Relaxed structures: Pmc21 ScAlN2(010) [wurtzite (10-10)] on P2/c ScNbO4(010)

3 cells of ScAlN2(010) on 2 of ScNbO4(010), with [001] along [100]; the film is strained by +2.3% and −2.6% in the plane and +0.2% along its normal. The learned potential PET-MAD placed the film on the substrate, for up to three pairs of terminations. DFT then relaxed up to 6 Å on each side of the interface, with the rest of the substrate held and the rest of the film rigid, and the same atoms of each slab alone.

The interface (24 Al, 48 N, 16 Nb, 64 O and 40 Sc atoms), relaxed in r2SCAN+rVV10:
192
Lattice="4.8177 0 0 0.2033 10.1758 0 0 0 60.48" pbc="T T F"
O 3.614 2.811 7.86
O 1.344 4.837 7.859
O 3.716 7.899 7.86
O 1.446 9.924 7.859
Sc 4.837 1.281 8.513
Sc 4.939 6.369 8.513
Nb 2.477 3.823 8.921
Nb 2.579 8.911 8.921
O 3.496 0.254 9.495
O 1.362 2.305 9.5
O 3.597 5.342 9.495
O 1.464 7.393 9.5
O 3.542 2.808 10.633
O 1.423 4.832 10.633
O 3.644 7.896 10.633
O 1.524 9.92 10.633
Nb 2.436 1.275 11.14
Nb 2.538 6.363 11.14
Sc 0.078 3.816 11.828
Sc 0.18 8.904 11.828
O 3.683 0.456 12.268
O 1.183 2.088 12.269
O 3.785 5.544 12.268
O 1.284 7.176 12.269
O 3.739 3.017 13.521
O 1.231 4.614 13.521
O 3.841 8.105 13.521
O 1.333 9.702 13.521
Sc 0.025 1.272 13.916
Sc 0.127 6.36 13.916
Nb 2.485 3.816 14.672
Nb 2.587 8.904 14.672
O 3.47 0.313 15.119
O 1.399 2.231 15.119
O 3.571 5.401 15.119
O 1.5 7.319 15.119
O 3.521 2.857 16.31
O 1.45 4.775 16.31
O 3.622 7.944 16.31
O 1.551 9.863 16.31
Nb 2.434 1.272 16.758
Nb 2.536 6.36 16.758
Sc 0.076 3.816 17.514
Sc 0.178 8.904 17.514
O 3.688 0.473 17.908
O 1.181 2.071 17.908
O 3.79 5.561 17.908
O 1.282 7.158 17.908
O 3.739 3.017 19.194
O 1.231 4.614 19.194
O 3.841 8.105 19.194
O 1.333 9.702 19.194
Sc 0.025 1.272 19.588
Sc 0.127 6.36 19.588
Nb 2.485 3.816 20.345
Nb 2.587 8.904 20.345
O 3.47 0.313 20.792
O 1.399 2.231 20.792
O 3.571 5.401 20.792
O 1.5 7.319 20.792
O 3.521 2.857 21.983
O 1.45 4.775 21.983
O 3.622 7.944 21.983
O 1.551 9.863 21.983
Nb 2.434 1.272 22.43
Nb 2.536 6.36 22.43
Sc 0.076 3.816 23.186
Sc 0.178 8.904 23.186
O 3.688 0.473 23.581
O 1.181 2.071 23.581
O 3.79 5.561 23.581
O 1.282 7.158 23.581
O 1.251 4.623 24.843
O 3.826 8.092 24.838
O 1.345 9.697 24.85
O 3.738 3.027 24.854
Sc 0.03 1.281 25.258
Sc 4.941 6.362 25.262
Nb 2.476 3.83 26.009
Nb 2.582 8.88 26.003
O 3.478 0.278 26.423
O 1.46 2.216 26.415
O 3.582 5.384 26.456
O 1.508 7.314 26.451
O 3.744 2.748 27.601
O 1.345 4.801 27.624
O 3.76 7.864 27.61
O 1.42 9.922 27.599
Nb 2.488 1.258 27.986
Nb 2.552 6.337 28.036
Sc 0.226 8.919 28.909
Sc 4.857 3.742 29.004
O 3.254 0.093 29.224
O 1.678 2.433 29.177
O 3.361 5.237 29.319
O 1.732 7.473 29.299
N 4.779 2.914 31.064
Sc 2.348 6.223 31.146
N 0.387 9.505 31.052
Sc 2.532 9.562 31.073
Sc 2.337 2.832 31.165
N 0.295 6.164 31.375
Al 4.599 1.101 31.96
N 2.69 1.087 32.14
Al 4.77 7.851 32.11
N 2.702 4.5 32.243
Al 4.601 4.55 32.153
N 2.875 7.93 32.211
N 0.286 1.113 33.767
N 0.32 4.474 33.944
N 0.433 7.934 33.914
Al 2.168 1.101 33.95
Al 2.207 4.497 34.022
Al 2.313 7.914 33.994
N 2.537 2.77 34.896
Sc 4.712 2.773 34.943
N 2.609 6.202 34.906
N 2.689 9.611 34.897
Sc 4.862 9.63 34.935
Sc 4.786 6.215 34.954
Sc 2.31 2.813 37.03
Sc 2.378 6.205 37.03
Sc 2.446 9.597 37.03
N 0.133 2.807 37.079
N 0.201 6.199 37.079
N 0.269 9.591 37.079
Al 4.576 1.111 37.999
Al 4.644 4.503 37.999
Al 4.712 7.895 37.999
N 2.691 1.114 38.109
N 2.759 4.506 38.109
N 2.826 7.898 38.109
N 0.282 1.115 39.788
N 0.35 4.508 39.788
N 0.418 7.899 39.788
Al 2.169 1.111 39.899
Al 2.237 4.503 39.899
Al 2.304 7.895 39.899
N 2.541 2.809 40.819
N 2.608 6.201 40.819
N 2.676 9.593 40.819
Sc 4.721 2.814 40.869
Sc 4.789 6.206 40.869
Sc 4.856 9.598 40.869
N 0.133 2.807 43.009
Sc 2.31 2.813 42.96
N 0.201 6.199 43.009
Sc 2.378 6.205 42.96
N 0.269 9.591 43.009
Sc 2.446 9.597 42.96
Al 4.576 1.111 43.929
Al 4.644 4.503 43.929
Al 4.712 7.895 43.929
N 2.691 1.114 44.039
N 2.759 4.506 44.039
N 2.826 7.898 44.039
N 0.282 1.115 45.718
N 0.35 4.508 45.718
N 0.418 7.899 45.718
Al 2.169 1.111 45.829
Al 2.237 4.503 45.829
Al 2.304 7.895 45.829
N 2.541 2.809 46.75
N 2.608 6.201 46.75
N 2.676 9.593 46.75
Sc 4.721 2.814 46.799
Sc 4.789 6.206 46.799
Sc 4.856 9.598 46.799
N 0.13 2.807 48.931
Sc 2.315 2.817 48.884
N 0.198 6.199 48.931
Sc 2.383 6.209 48.884
N 0.266 9.591 48.931
Sc 2.451 9.601 48.884
Al 4.572 1.117 49.828
Al 4.64 4.509 49.828
Al 4.708 7.9 49.828
N 2.69 1.118 49.939
N 2.758 4.51 49.939
N 2.826 7.902 49.939
N 0.29 1.114 51.631
N 0.358 4.506 51.631
N 0.425 7.898 51.631
Al 2.214 1.113 51.77
Al 2.282 4.505 51.77
Al 2.349 7.897 51.77
N 2.614 2.802 52.605
Sc 4.688 2.814 52.627
N 2.681 6.194 52.605
Sc 4.755 6.206 52.627
N 2.749 9.586 52.605
Sc 4.823 9.598 52.627

The strained slab of Pmc21 ScAlN2(010) [wurtzite (10-10)] alone (24 Al, 48 N and 24 Sc atoms), relaxed in r2SCAN+rVV10:
96
Lattice="4.8177 0 0 0.2033 10.1758 0 0 0 34.56" pbc="T T F"
N 0.212 2.805 6.591
Sc 2.278 2.813 6.551
N 0.28 6.197 6.591
Sc 2.346 6.205 6.551
N 0.348 9.589 6.591
Sc 2.414 9.597 6.551
Al 4.617 1.115 7.42
Al 4.684 4.507 7.42
Al 4.752 7.899 7.42
N 2.693 1.115 7.555
N 2.761 4.507 7.555
N 2.829 7.899 7.555
N 0.28 1.117 9.248
N 0.348 4.509 9.248
N 0.416 7.901 9.248
Al 2.16 1.114 9.363
Al 2.228 4.506 9.363
Al 2.296 7.898 9.363
N 2.545 2.805 10.26
Sc 4.72 2.817 10.308
N 2.613 6.197 10.26
Sc 4.788 6.209 10.308
N 2.68 9.589 10.26
Sc 4.856 9.601 10.308
N 0.134 2.807 12.444
Sc 2.311 2.814 12.395
N 0.202 6.199 12.444
Sc 2.379 6.206 12.395
N 0.27 9.591 12.444
Sc 2.447 9.598 12.395
Al 4.577 1.111 13.364
Al 4.645 4.503 13.364
Al 4.713 7.895 13.364
N 2.692 1.114 13.474
N 2.759 4.506 13.474
N 2.827 7.898 13.474
N 0.283 1.116 15.153
N 0.351 4.508 15.153
N 0.419 7.899 15.153
Al 2.17 1.111 15.264
Al 2.237 4.503 15.264
Al 2.305 7.895 15.264
N 2.541 2.809 16.185
Sc 4.721 2.814 16.234
N 2.609 6.201 16.185
Sc 4.789 6.206 16.234
N 2.677 9.593 16.185
Sc 4.857 9.598 16.234
Sc 2.311 2.814 18.325
Sc 2.379 6.206 18.325
Sc 2.447 9.598 18.325
N 0.134 2.807 18.375
N 0.202 6.199 18.375
N 0.27 9.591 18.375
Al 4.577 1.111 19.294
Al 4.645 4.503 19.294
Al 4.713 7.895 19.294
N 2.692 1.114 19.404
N 2.759 4.506 19.404
N 2.827 7.898 19.404
N 0.283 1.116 21.083
N 0.351 4.508 21.083
N 0.419 7.899 21.083
Al 2.17 1.111 21.194
Al 2.237 4.503 21.194
Al 2.305 7.895 21.194
N 2.541 2.809 22.115
N 2.609 6.201 22.115
N 2.677 9.593 22.115
Sc 4.721 2.814 22.164
Sc 4.789 6.206 22.164
Sc 4.857 9.598 22.164
Sc 2.316 2.817 24.249
Sc 2.384 6.209 24.249
Sc 2.451 9.601 24.249
N 0.131 2.808 24.296
N 0.199 6.199 24.296
N 0.267 9.591 24.296
Al 4.573 1.117 25.193
Al 4.641 4.509 25.193
Al 4.708 7.901 25.193
N 2.691 1.118 25.305
N 2.759 4.51 25.305
N 2.826 7.902 25.305
N 0.291 1.115 26.996
N 0.358 4.506 26.996
N 0.426 7.898 26.996
Al 2.215 1.114 27.135
Al 2.282 4.505 27.135
Al 2.35 7.897 27.135
N 2.614 2.803 27.97
Sc 4.689 2.814 27.992
N 2.682 6.194 27.97
Sc 4.756 6.206 27.992
N 2.75 9.586 27.97
Sc 4.824 9.598 27.992
